Relaxed structures: Fm-3m LiBr(100) on Pm-3m SrTiO3(100)

1 cell of LiBr(100) on 1 of SrTiO3(100), with [01-1] along [010]; the film is strained by +1.4% and +1.4% in the plane and −0.7% along its normal. The learned potential PET-MAD placed the film on the substrate, for up to three pairs of terminations. DFT then relaxed up to 6 Å on each side of the interface, with the rest of the substrate held and the rest of the film rigid, and the same atoms of each slab alone.

The interface (7 Br, 7 Li, 15 O, 5 Sr and 5 Ti atoms), relaxed in r2SCAN+rVV10:
39
Lattice="3.902 0 0 0 3.902 0 0 0 50.4" pbc="T T F"
O 1.989 0.034 7.011
O 0.046 1.979 7.017
Ti 1.89 1.905 7.105
Sr 3.867 3.886 8.845
O 1.97 1.957 8.945
O 1.979 0.001 10.896
Ti 1.908 1.948 10.913
O 0.022 1.952 10.895
Sr 0 0 12.835
O 1.951 1.951 12.835
O 1.951 0 14.786
O 0 1.951 14.786
Ti 1.951 1.951 14.786
Sr 0 0 16.737
O 1.951 1.951 16.737
O 1.951 0 18.688
O 0 1.951 18.688
Ti 1.951 1.951 18.688
Sr 3.901 0 20.588
O 1.951 1.951 20.632
O 1.951 0 22.572
O 0 1.951 22.572
Ti 1.949 1.952 22.622
Sr 3.901 0.001 24.297
O 1.951 1.952 24.56
Li 1.951 1.952 26.571
Br 0.001 0.003 27.218
Br 1.95 1.956 29.888
Li 3.9 0.005 29.99
Br 3.901 0.005 32.608
Li 1.95 1.956 32.608
Li 3.901 0.005 35.31
Br 1.95 1.956 35.31
Br 3.901 0.005 38.012
Li 1.95 1.956 38.012
Br 1.95 1.952 40.672
Li 0.012 0.013 40.754
Li 1.953 1.958 43.222
Br 0.001 0.001 43.447

The strained slab of Fm-3m LiBr(100) alone (7 Br and 7 Li atoms), relaxed in r2SCAN+rVV10:
14
Lattice="3.902 0 0 0 3.902 0 0 0 30.24" pbc="T T F"
Br 0.002 0.003 6.985
Li 1.952 1.957 7.22
Li 3.899 0.016 9.671
Br 1.953 1.961 9.76
Br 0.001 0.011 12.415
Li 1.952 1.962 12.415
Li 0.001 0.011 15.117
Br 1.952 1.962 15.117
Br 0.001 0.011 17.819
Li 1.952 1.962 17.819
Br 1.952 1.958 20.479
Li 0.013 0.019 20.561
Li 1.955 1.964 23.03
Br 0.003 0.007 23.255

The interface (7 Br, 7 Li, 15 O, 5 Sr and 5 Ti atoms), relaxed in r2SCAN+rVV10:
39
Lattice="3.902 0 0 0 3.902 0 0 0 50.4" pbc="T T F"
O 1.948 1.948 7.01
Sr 0.004 0.002 7.218
Ti 1.952 1.952 8.911
O 3.901 1.949 8.956
O 1.95 3.9 8.955
O 1.95 1.949 10.921
Sr 0.002 0.001 10.964
O 1.951 0 12.857
O 0 1.951 12.857
Ti 1.951 1.951 12.857
Sr 0 0 14.808
O 1.951 1.951 14.808
O 1.951 0 16.759
O 0 1.951 16.759
Ti 1.951 1.951 16.759
Sr 0 0 18.71
O 1.951 1.951 18.71
Ti 1.933 1.966 20.649
O 0.007 1.946 20.653
O 1.958 3.897 20.653
Sr 3.871 0.024 22.62
O 1.969 1.938 22.604
O 0.04 1.915 24.525
Ti 1.871 2.007 24.515
O 2.026 3.877 24.536
Li 3.615 0.092 26.082
Br 2.016 1.933 27.116
Br 0.055 3.885 29.916
Li 2.005 1.934 30.049
Br 2.008 1.933 32.644
Li 0.057 3.884 32.644
Li 2.008 1.933 35.346
Br 0.057 3.884 35.346
Br 2.008 1.933 38.048
Li 0.057 3.884 38.048
Br 0.057 3.88 40.708
Li 2.021 1.941 40.79
Li 0.06 3.886 43.258
Br 2.01 1.929 43.484
